Relaxed structures: monolayer ZrSe3 on TiTe2

The learned potential PET-MAD placed the sheet on the contact. DFT then relaxed the sheet and the contact's outer planes.

The sheet on a slab of the contact (Se36Te40Ti20Zr12), relaxed in r2SCAN+rVV10:
108
Lattice="3.7611 5.4483 0 -15.0443 10.8965 0 0 0 34.0966" pbc="T T F"
Te -0.878 1.998 7.087
Te 2.507 3.632 7.087
Te -3.886 4.177 7.087
Te -0.501 5.811 7.087
Te -6.895 6.356 7.087
Te -3.51 7.991 7.087
Te -9.904 8.536 7.087
Te -6.519 10.17 7.087
Te -12.913 10.715 7.087
Te -9.528 12.349 7.087
Ti 1.254 1.816 8.806
Ti -1.755 3.995 8.806
Ti 1.63 5.63 8.806
Ti -4.764 6.175 8.806
Ti -1.379 7.809 8.806
Ti -7.773 8.354 8.806
Ti -4.388 9.989 8.806
Ti -10.782 10.533 8.806
Ti -7.397 12.168 8.806
Ti -10.406 14.347 8.806
Te 0 0 10.508
Te -3.009 2.179 10.508
Te 0.376 3.814 10.508
Te -6.018 4.359 10.508
Te -2.633 5.993 10.508
Te -9.027 6.538 10.508
Te -5.642 8.172 10.508
Te -12.035 8.717 10.508
Te -8.651 10.352 10.508
Te -11.659 12.531 10.508
Te -0.831 2.016 13.72
Te -0.467 5.85 13.732
Te -12.479 14.53 13.736
Te -3.86 4.224 13.765
Te -6.862 6.388 13.85
Te -3.482 8.036 13.812
Te -12.847 10.702 13.774
Te -9.464 12.333 13.817
Te -9.845 8.532 13.855
Te -6.474 10.18 13.865
Ti -1.686 4.024 15.419
Ti 1.69 5.653 15.409
Ti -13.735 12.726 15.426
Ti -4.685 6.21 15.515
Ti -1.301 7.845 15.468
Ti -10.733 10.541 15.526
Ti -10.355 14.354 15.468
Ti -7.706 8.374 15.585
Ti -4.316 10.016 15.562
Ti -7.341 12.182 15.561
Te -2.895 2.207 17.145
Te 0.46 3.843 17.127
Te -14.988 10.93 17.143
Te -5.889 4.377 17.227
Te -2.503 6.009 17.177
Te -12.002 8.748 17.238
Te -11.623 12.572 17.189
Te -8.95 6.56 17.288
Te -5.532 8.187 17.277
Te -8.602 10.384 17.276
Se 0.512 0.991 20.798
Se -3.264 4.096 20.768
Se 0.504 4.068 20.844
Se -7.016 6.427 20.778
Se -3.273 6.446 20.824
Se 0.492 6.418 20.782
Se -10.762 9.538 20.8
Se -7.019 9.537 20.801
Se -3.281 9.525 20.813
Se -10.763 11.888 20.82
Se -7.031 11.888 20.799
Se -10.779 14.985 20.786
Zr -5.148 5.254 22.427
Zr -1.386 5.258 22.432
Zr 2.387 5.264 22.429
Zr -12.655 10.707 22.427
Zr -8.894 10.708 22.443
Zr -5.143 10.716 22.429
Se -1.384 2.536 23.389
Se -8.9 7.986 23.394
Se -5.146 7.984 23.39
Se -1.379 7.982 23.388
Se -12.657 13.434 23.391
Se -8.897 13.436 23.394
Se -7.023 5.261 24.414
Se -3.266 5.256 24.413
Se 0.502 5.263 24.413
Se -14.539 10.71 24.412
Se -10.782 10.71 24.42
Se -7.015 10.71 24.422
Zr -3.262 2.535 25.377
Zr 0.501 2.538 25.372
Zr -10.78 7.987 25.381
Zr -7.02 7.984 25.379
Zr -3.262 7.983 25.372
Zr -10.78 13.436 25.378
Se -1.378 1.363 27.005
Se -1.379 3.711 27.003
Se 2.38 3.714 27.004
Se -8.9 6.812 27.013
Se -5.138 6.809 27.007
Se -1.382 6.809 27.005
Se -8.899 9.16 27.011
Se -5.138 9.157 27.007
Se -1.383 9.157 27.005
Se -12.663 12.262 27.006
Se -8.901 12.261 27.009
Se -8.9 14.609 27.011

The sheet on a slab of the contact (Se48Te52Ti26Zr16), relaxed in r2SCAN+rVV10:
142
Lattice="3.7611 5.4483 0 -18.8053 16.3448 0 0 0 33.9499" pbc="T T F"
Te -0.964 1.956 7.053
Te 2.507 3.632 7.053
Te -4.147 4.051 7.053
Te -0.675 5.728 7.053
Te -3.857 7.823 7.053
Te -7.04 9.919 7.053
Te -3.568 11.595 7.053
Te -10.222 12.014 7.053
Te -6.751 13.691 7.053
Te -13.405 14.11 7.053
Te -9.933 15.786 7.053
Te -16.587 16.205 7.053
Te -13.116 17.881 7.053
Ti 1.254 1.816 8.751
Ti -1.929 3.912 8.751
Ti 1.543 5.588 8.751
Ti -5.111 6.007 8.751
Ti -1.639 7.683 8.751
Ti -8.294 8.102 8.751
Ti -4.822 9.779 8.751
Ti -11.476 10.198 8.751
Ti -8.004 11.874 8.751
Ti -11.187 13.97 8.751
Ti -14.369 16.065 8.751
Ti -10.898 17.742 8.751
Ti -14.08 19.837 8.751
Te 0 0 10.431
Te 0.289 3.772 10.431
Te -2.893 5.867 10.431
Te 0.579 7.544 10.431
Te -6.076 7.963 10.431
Te -2.604 9.639 10.431
Te -9.258 10.058 10.431
Te -5.786 11.735 10.431
Te -12.441 12.154 10.431
Te -8.969 13.83 10.431
Te -15.623 14.249 10.431
Te -12.151 15.926 10.431
Te -15.334 18.021 10.431
Te -0.99 2 13.63
Te 2.485 3.658 13.61
Te -16.605 16.216 13.612
Te -13.127 17.875 13.633
Te -4.172 4.106 13.71
Te -0.704 5.781 13.665
Te -13.413 14.092 13.67
Te -9.937 15.768 13.718
Te -3.88 7.873 13.754
Te -7.05 9.938 13.8
Te -3.586 11.63 13.786
Te -10.228 12 13.76
Te -6.759 13.691 13.79
Ti 1.23 1.843 15.283
Ti -1.929 3.952 15.345
Ti 1.531 5.621 15.299
Ti -14.411 16.073 15.303
Ti -10.947 17.747 15.348
Ti -14.113 19.854 15.28
Ti -5.11 6.047 15.44
Ti -1.637 7.729 15.393
Ti -11.515 10.209 15.448
Ti -11.235 13.977 15.393
Ti -8.31 8.133 15.489
Ti -4.825 9.815 15.481
Ti -8.036 11.893 15.48
Te -0.019 0.03 16.979
Te 0.298 3.806 17.003
Te 0.605 7.569 17.036
Te -15.696 14.291 17.003
Te -12.242 15.961 17.044
Te -15.379 18.055 16.977
Te -2.864 5.896 17.084
Te -2.583 9.668 17.139
Te -12.538 12.197 17.09
Te -9.057 13.87 17.135
Te -6.079 7.99 17.163
Te -9.321 10.093 17.174
Te -5.82 11.772 17.177
Se -0.161 5.886 20.642
Se -3.923 8.218 20.645
Se -0.155 0.421 20.706
Se -0.166 2.77 20.665
Se -3.938 5.869 20.691
Se -7.688 8.237 20.676
Se -0.167 8.235 20.681
Se -11.419 11.332 20.675
Se -7.671 11.337 20.662
Se -3.91 11.336 20.657
Se -15.178 13.687 20.693
Se -11.426 13.681 20.655
Se -7.651 13.686 20.675
Se -15.19 16.78 20.659
Se -11.409 16.786 20.676
Se -15.19 19.13 20.665
Zr -5.802 7.061 22.302
Zr -2.045 7.051 22.295
Zr 1.717 7.053 22.303
Zr -13.298 12.51 22.309
Zr -9.544 12.513 22.298
Zr -5.791 12.501 22.305
Zr -17.074 17.955 22.3
Zr -13.307 17.954 22.299
Se -2.036 4.329 23.258
Se 1.724 4.33 23.26
Se -9.549 9.784 23.262
Se -5.793 9.78 23.26
Se -2.041 9.778 23.259
Se -17.072 15.23 23.261
Se -13.306 15.234 23.263
Se -9.546 15.233 23.263
Se -0.154 1.609 24.283
Se -7.675 7.055 24.29
Se -3.918 7.056 24.284
Se -0.163 7.051 24.283
Se -11.421 12.51 24.289
Se -7.671 12.507 24.288
Se -15.192 17.954 24.282
Se -11.428 17.957 24.287
Zr -3.918 4.328 25.241
Zr -0.156 4.329 25.246
Zr -7.671 9.781 25.247
Zr -3.915 9.778 25.248
Zr -15.191 15.232 25.246
Zr -11.427 15.234 25.249
Zr -7.667 15.233 25.248
Zr -15.196 20.678 25.243
Se -2.037 3.155 26.874
Se 1.729 3.158 26.875
Se -5.794 5.503 26.875
Se -2.038 5.502 26.874
Se 1.727 5.506 26.873
Se -9.551 8.608 26.879
Se -5.794 8.606 26.88
Se -2.033 8.604 26.877
Se -9.549 10.956 26.88
Se -5.792 10.954 26.879
Se -13.31 14.059 26.877
Se -9.548 14.06 26.881
Se -17.077 16.405 26.873
Se -13.311 16.407 26.878
Se -9.547 16.408 26.879
Se -13.313 19.506 26.874
